Relaxed crystal structures

InV2O5 (C2/c), relaxed in r2SCAN:
{"group": "C2/c", "cell": {"a": 9.985, "b": 5.342, "c": 7.139, "beta": 111.16}, "sites": [["In", "4a", 0, 0, 0], ["V", "8f", 0.1301, 0.5002, 0.2193], ["O", "4e", 0, 0.788, 0.25], ["O", "8f", 0.9202, 0.3609, 0.061], ["O", "8f", 0.2061, 0.1786, 0.1802]]}
